Relaxed surfaces of PrPt2 (Fd-3m)

Miller indices refer to the conventional cell with roughly a = 7.8 Å. A slab's termination, or an adsorbate's site, needn't be the most stable one. Unless it was free, the lattice is the bulk crystal's, which may come from another functional.

A (100) slab (16 Pr and 32 Pt atoms), relaxed in r2SCAN:
48
Lattice="7.7897 0 0 0 7.7897 0 0 0 31.1394" pbc="T T F"
Pr 0 0 7.987
Pt 5.054 0.664 8.874
Pt 7.125 2.736 8.874
Pt 0.664 5.054 8.874
Pt 2.736 7.125 8.874
Pr 2.373 2.373 9.232
Pr 5.417 5.417 9.232
Pt 4.906 2.883 10.654
Pt 2.883 4.906 10.654
Pt 6.839 0.951 10.863
Pt 0.951 6.839 10.863
Pr 3.895 0 11.578
Pr 0 3.895 11.578
Pt 2.911 2.911 12.577
Pt 4.879 4.879 12.577
Pt 0.966 0.966 12.749
Pt 6.823 6.823 12.749
Pr 5.821 1.969 13.637
Pr 1.969 5.821 13.637
Pt 2.975 1.025 14.591
Pt 1.025 2.975 14.591
Pt 6.765 4.815 14.591
Pt 4.815 6.765 14.591
Pr 0 0 15.545
Pr 3.895 3.895 15.594
Pt 4.919 0.92 16.548
Pt 6.87 2.87 16.548
Pt 0.92 4.919 16.548
Pt 2.87 6.87 16.548
Pr 1.926 1.926 17.503
Pr 5.864 5.864 17.503
Pt 4.861 2.928 18.39
Pt 2.928 4.861 18.39
Pt 6.805 0.984 18.563
Pt 0.984 6.805 18.563
Pr 3.895 0 19.561
Pr 0 3.895 19.561
Pt 2.944 2.944 20.276
Pt 4.846 4.846 20.276
Pt 1.011 1.011 20.486
Pt 6.778 6.778 20.486
Pr 6.267 1.522 21.907
Pr 1.522 6.267 21.907
Pt 3.231 1.159 22.266
Pt 1.159 3.231 22.266
Pt 6.631 4.559 22.266
Pt 4.559 6.631 22.266
Pr 3.895 3.895 23.152

A (100) slab (8 Pr and 16 Pt atoms), relaxed in r2SCAN with the first 9 atoms held:
24
Lattice="5.5081 0 0 0 5.5081 0 0 0 30.1657" pbc="T T F"
Pr 0 0 12.649
Pt 2.754 1.377 13.622
Pt 2.754 4.131 13.622
Pr 0 2.754 14.596
Pt 1.377 0 15.57
Pt 4.131 0 15.57
Pr 2.754 2.754 16.543
Pt 0 1.377 17.517
Pt 0 4.131 17.517
Pt 1.428 0 7.978
Pt 4.081 0 7.978
Pr 2.754 2.754 8.469
Pt 0 1.372 9.787
Pt 0 4.136 9.787
Pr 2.754 0 10.651
Pt 1.369 2.754 11.678
Pt 4.139 2.754 11.678
Pr 2.754 0 18.49
Pt 1.369 2.754 19.498
Pt 4.139 2.754 19.498
Pr 0 0 20.354
Pt 2.754 1.316 21.376
Pt 2.754 4.193 21.376
Pr 0 2.754 22.26

A (111) slab (12 Pr and 24 Pt atoms), relaxed in r2SCAN with the first 16 atoms held:
36
Lattice="5.5081 0 0 0 9.5404 0 0 0 29.0521" pbc="T T F"
Pr 0 0 12.277
Pr 2.754 4.77 12.277
Pt 2.754 1.59 12.84
Pt 0 6.36 12.84
Pr 0 3.18 13.402
Pr 2.754 7.95 13.402
Pt 1.377 0.795 15.088
Pt 4.131 0.795 15.088
Pt 2.754 3.18 15.088
Pt 1.377 5.565 15.088
Pt 4.131 5.565 15.088
Pt 0 7.95 15.088
Pr 0 3.18 16.775
Pr 2.754 7.95 16.775
Pt 0 0 17.337
Pt 2.754 4.77 17.337
Pr 2.754 1.627 7.971
Pt 0 2.656 8.39
Pt 2.754 8.227 8.35
Pr 0 9.017 8.669
Pr 2.754 5.208 8.794
Pt 0 4.768 10.492
Pt 1.382 7.139 10.625
Pt 4.126 7.139 10.625
Pt 2.754 0.013 10.686
Pt 1.378 2.429 10.68
Pt 4.13 2.429 10.68
Pr 2.754 1.575 17.832
Pr 0 6.339 18.44
Pt 2.754 6.419 19.44
Pt 1.392 3.815 19.478
Pt 4.116 3.815 19.478
Pt 1.433 8.828 19.531
Pt 4.075 8.828 19.531
Pt 0 1.558 19.686
Pr 2.754 1.532 21.133

A (311) slab (20 Pr and 40 Pt atoms), relaxed in r2SCAN:
60
Lattice="9.5404 0 0 3.1801 10.5473 0 0 0 27.3034" pbc="T T F"
Pr 7.183 8.975 7.903
Pt 4.78 1.36 8.082
Pr 9.563 2.605 8.582
Pr 10.941 8.343 8.739
Pt 2.337 0.737 9.039
Pt 7.137 0.716 8.951
Pt 8.607 6.525 8.981
Pt 3.139 3.291 9.092
Pr 6.121 3.927 9.11
Pt 3.964 6.084 9.136
Pt 4.661 8.595 9.089
Pt 11.069 5.226 10.108
Pt 9.526 0.031 10.17
Pr 4.831 1.104 10.898
Pr 6.491 6.94 10.871
Pt 8.639 4.555 11.031
Pt 7.927 1.943 11.242
Pt 3.905 4.565 11.347
Pt 9.637 7.146 11.423
Pt 5.546 9.828 11.362
Pt 10.431 9.767 11.432
Pr 1.608 2.427 11.593
Pr 3.218 7.595 11.625
Pt 6.319 3.874 12.34
Pt 8.004 9.079 12.594
Pr 1.608 5.305 13.421
Pr 3.185 10.498 13.369
Pt 8.714 3.193 13.518
Pt 4.002 3.103 13.616
Pt 3.18 0.479 13.652
Pt 4.77 5.753 13.652
Pt 5.539 8.403 13.687
Pt 10.367 8.313 13.785
Pr 6.355 1.008 13.934
Pr 7.933 6.201 13.883
Pt 1.537 2.427 14.71
Pt 3.221 7.632 14.964
Pr 6.323 3.911 15.678
Pr 7.932 9.079 15.71
Pt 3.994 1.678 15.942
Pt 8.649 1.739 15.871
Pt 9.444 4.36 15.881
Pt 5.635 6.941 15.956
Pt 11.154 9.563 16.061
Pt 10.442 6.951 16.273
Pr 3.049 4.566 16.433
Pr 4.71 10.402 16.405
Pt 6.375 0.928 17.134
Pt 8.011 6.28 17.195
Pt 4.879 2.912 18.215
Pt 5.576 5.422 18.167
Pr 3.419 7.579 18.193
Pt 6.401 8.215 18.212
Pt 4.023 0.222 18.265
Pt 10.473 4.981 18.323
Pt 8.764 0.243 18.353
Pr 8.14 3.163 18.564
Pr 9.517 8.901 18.721
Pt 4.76 10.146 19.221
Pr 2.357 2.532 19.401

A (331) slab (24 Pr and 48 Pt atoms), relaxed in r2SCAN with the first 26 atoms held:
72
Lattice="5.5081 0 0 0 24.0094 0 0 0 26.2825" pbc="T T F"
Pt 0 11.373 11.354
Pt 2.754 23.378 11.354
Pr 2.754 4.423 11.578
Pr 0 16.427 11.578
Pt 1.377 1.58 12.248
Pt 4.131 1.58 12.248
Pt 2.754 7.582 12.248
Pt 1.377 13.584 12.248
Pt 4.131 13.584 12.248
Pt 0 19.587 12.248
Pr 2.754 10.741 12.918
Pr 0 22.746 12.918
Pt 0 3.791 13.141
Pt 2.754 15.796 13.141
Pr 0 8.846 13.365
Pr 2.754 20.85 13.365
Pt 2.754 0 14.035
Pt 1.377 6.002 14.035
Pt 4.131 6.002 14.035
Pt 0 12.005 14.035
Pt 1.377 18.007 14.035
Pt 4.131 18.007 14.035
Pr 2.754 3.159 14.705
Pr 0 15.164 14.705
Pt 2.754 8.214 14.928
Pt 0 20.218 14.928
Pt 0 2.361 8.05
Pr 0 7.941 8.142
Pr 2.754 19.889 8.148
Pt 0 10.977 8.707
Pt 2.754 22.883 8.716
Pt 1.369 4.838 8.903
Pt 4.139 4.838 8.903
Pt 1.398 16.825 9.01
Pt 4.11 16.825 9.01
Pr 2.754 1.964 9.097
Pr 0 13.959 9.242
Pr 0 23.69 9.373
Pt 2.754 7.026 9.48
Pr 2.754 11.674 9.483
Pt 0 19.047 9.475
Pt 2.754 14.823 10.248
Pt 0 3.137 10.527
Pt 1.374 9.151 10.482
Pt 4.135 9.151 10.482
Pt 1.385 21.15 10.495
Pt 4.123 21.15 10.495
Pr 0 6.331 11.146
Pr 2.754 18.343 11.168
Pr 0 1.243 15.114
Pr 2.754 13.256 15.136
Pt 1.381 10.435 15.801
Pt 4.128 10.435 15.801
Pt 2.754 16.449 15.755
Pt 1.369 22.446 15.788
Pt 4.139 22.446 15.788
Pt 0 4.764 16.035
Pt 2.754 0.539 16.807
Pr 0 7.913 16.799
Pt 0 12.561 16.802
Pr 2.754 19.906 16.91
Pr 2.754 5.627 17.041
Pr 0 17.623 17.185
Pt 1.356 2.762 17.272
Pt 4.152 2.762 17.272
Pt 1.385 14.749 17.379
Pt 4.123 14.749 17.379
Pt 2.754 8.61 17.575
Pt 0 20.713 17.566
Pr 2.754 11.646 18.141
Pr 0 23.707 18.134
Pt 2.754 17.226 18.232
